Relaxed structures: Pnma GdScO3(100) on Pnma YScO3(100)

1 cell of GdScO3(100) on 1 of YScO3(100), with [001] along [001]; the film is strained by −0.3% and −0.6% in the plane and +0.3% along its normal. The learned potential PET-MAD placed the film on the substrate, for up to three pairs of terminations. DFT then relaxed up to 6 Å on each side of the interface, with the rest of the substrate held and the rest of the film rigid, and the same atoms of each slab alone.

The interface (14 Gd, 84 O, 28 Sc and 14 Y atoms), relaxed in r2SCAN+rVV10:
140
Lattice="5.4169 0 0 0 7.8883 0 0 0 51.84" pbc="T T F"
O 3.432 0.138 6.566
O 3.432 3.809 6.565
O 0.574 1.974 7.013
Y 2.796 5.918 7.239
Sc 5.248 0.116 7.422
Sc 5.247 3.831 7.421
Y 2.654 1.975 7.576
O 4.911 5.918 7.576
O 1.573 4.487 8.521
O 1.574 7.346 8.521
O 4.4 0.506 9.17
O 4.399 3.435 9.168
O 1.989 1.973 9.844
Y 0.148 5.917 9.837
Sc 2.673 0.02 10.206
Sc 2.672 3.925 10.207
O 3.386 5.917 10.453
Y 5.303 1.973 10.597
O 1.044 4.484 11.351
O 1.046 7.349 11.352
O 3.734 0.532 11.963
O 3.734 3.413 11.963
O 0.702 1.972 12.739
Y 2.606 5.916 12.701
Sc 0 0 13.064
Sc 0 3.944 13.064
Y 2.811 1.972 13.428
O 4.715 5.916 13.39
O 1.683 4.476 14.166
O 1.683 7.357 14.166
O 4.392 0.532 14.82
O 4.392 3.413 14.82
O 2.006 1.972 15.596
Y 0.102 5.916 15.558
Sc 2.708 0 15.922
Sc 2.708 3.944 15.922
O 3.41 5.916 16.248
Y 5.314 1.972 16.286
O 1.025 4.476 17.023
O 1.025 7.357 17.023
O 3.734 0.532 17.678
O 3.734 3.413 17.678
Y 2.606 5.916 18.415
O 0.702 1.972 18.453
Sc 0 0 18.779
Sc 0 3.944 18.779
Y 2.811 1.972 19.143
O 4.715 5.916 19.105
O 1.683 4.476 19.881
O 1.683 7.357 19.881
O 4.391 0.531 20.527
O 4.391 3.413 20.527
O 2.013 1.972 21.309
Y 0.108 5.917 21.269
Sc 2.713 3.945 21.627
Sc 2.713 7.887 21.627
O 3.41 5.916 21.95
Y 5.315 1.972 21.989
O 1.038 4.476 22.73
O 1.038 7.358 22.73
O 3.745 0.536 23.372
O 3.744 3.409 23.372
Y 2.604 5.916 24.118
O 0.702 1.972 24.162
Sc 0.002 3.946 24.472
Sc 0.002 7.887 24.472
Y 2.816 1.972 24.837
O 4.722 5.916 24.773
O 1.676 4.47 25.583
O 1.677 7.362 25.582
O 4.387 0.512 26.221
O 4.387 3.433 26.221
O 2.043 1.972 27.018
Gd 0.11 5.916 26.972
Sc 2.714 -0.001 27.331
Sc 2.714 3.945 27.331
O 3.38 5.916 27.633
Gd 5.319 1.972 27.703
O 1.043 4.45 28.458
O 1.043 7.382 28.457
O 3.748 0.505 29.086
O 3.748 3.439 29.087
Gd 2.606 5.916 29.838
O 0.677 1.972 29.905
Sc 0.002 0.005 30.207
Sc 0.002 3.939 30.207
O 4.75 5.916 30.505
Gd 2.824 1.972 30.579
O 1.671 4.457 31.341
O 1.67 7.375 31.341
O 4.372 0.56 31.939
O 4.373 3.384 31.941
Gd 0.133 5.916 32.711
O 2.023 1.972 32.782
Sc 2.72 3.945 33.083
Sc 2.72 7.887 33.083
O 3.418 5.916 33.383
Gd 5.307 1.972 33.454
O 1.068 4.505 34.225
O 1.068 7.327 34.226
O 3.775 0.558 34.819
O 3.778 3.384 34.818
Gd 2.599 5.916 35.59
O 0.709 1.972 35.66
Sc 0.012 0 35.96
Sc 0.012 3.943 35.962
Gd 2.842 1.972 36.333
O 4.732 5.916 36.262
O 1.664 4.505 37.104
O 1.664 7.327 37.104
O 4.372 0.56 37.696
O 4.373 3.384 37.697
O 2.023 1.972 38.539
Gd 0.133 5.916 38.468
Sc 2.72 3.945 38.839
Sc 2.72 7.887 38.839
O 3.418 5.916 39.14
Gd 5.307 1.972 39.211
O 1.068 4.505 39.982
O 1.068 7.327 39.983
O 3.792 0.543 40.538
O 3.792 3.401 40.538
Gd 2.61 5.916 41.306
O 0.702 1.973 41.453
Sc 5.407 3.967 41.708
Sc 5.407 7.864 41.707
Gd 2.881 1.971 42.066
O 4.716 5.917 42.071
O 1.714 4.452 42.745
O 1.716 7.382 42.743
O 4.301 0.545 43.383
O 4.301 3.4 43.384
O 2.224 1.974 44.33
Gd 5.383 5.917 44.336
Sc 2.561 4.059 44.49
Sc 2.561 7.774 44.49
Gd 0.108 1.973 44.667
O 3.304 5.917 44.904
O 0.743 4.079 45.346
O 0.744 7.752 45.344

The strained slab of Pnma GdScO3(100) alone (14 Gd, 42 O and 14 Sc atoms), relaxed in r2SCAN+rVV10:
70
Lattice="5.4169 0 0 0 7.8883 0 0 0 32" pbc="T T F"
O 4.651 0.141 6.559
O 4.651 3.803 6.559
O 2.119 1.972 7.03
Gd 5.312 5.916 7.218
Sc 2.849 0.115 7.426
Sc 2.849 3.828 7.426
O 3.155 5.916 7.544
Gd 0.013 1.972 7.62
O 1.119 4.459 8.543
O 1.119 7.373 8.543
O 3.721 0.482 9.175
O 3.722 3.46 9.174
O 0.68 1.971 9.9
Gd 2.553 5.916 9.86
Sc 0.021 0.02 10.236
Sc 0.021 3.923 10.237
O 4.757 5.915 10.453
Gd 2.817 1.972 10.642
O 1.648 4.463 11.403
O 1.647 7.368 11.404
O 4.362 0.56 11.979
O 4.363 3.384 11.98
O 2.013 1.972 12.822
Gd 0.123 5.915 12.751
Sc 2.71 3.944 13.122
Sc 2.71 7.887 13.122
O 3.408 5.916 13.423
Gd 5.297 1.972 13.494
O 1.058 4.504 14.265
O 1.058 7.326 14.265
O 3.765 0.558 14.858
O 3.768 3.384 14.858
Gd 2.589 5.916 15.629
O 0.699 1.971 15.7
Sc 0.002 -0.001 16
Sc 0.002 3.943 16.001
O 4.722 5.915 16.301
Gd 2.832 1.971 16.372
O 1.654 4.505 17.144
O 1.654 7.327 17.144
O 4.362 0.56 17.736
O 4.363 3.384 17.737
Gd 0.123 5.915 18.507
O 2.013 1.972 18.578
Sc 2.71 3.944 18.879
Sc 2.71 7.887 18.879
O 3.408 5.916 19.18
Gd 5.297 1.972 19.25
O 1.058 4.504 20.022
O 1.058 7.326 20.022
O 3.782 0.543 20.577
O 3.782 3.401 20.578
Gd 2.6 5.916 21.345
O 0.692 1.972 21.493
Sc 5.397 3.967 21.747
Sc 5.397 7.864 21.747
Gd 2.871 1.971 22.106
O 4.706 5.917 22.11
O 1.704 4.452 22.785
O 1.706 7.382 22.783
O 4.291 0.545 23.423
O 4.291 3.399 23.424
O 2.214 1.973 24.37
Gd 5.373 5.916 24.375
Sc 2.551 4.058 24.53
Sc 2.551 7.774 24.529
Gd 0.098 1.972 24.707
O 3.294 5.917 24.944
O 0.733 4.079 25.386
O 0.734 7.752 25.384
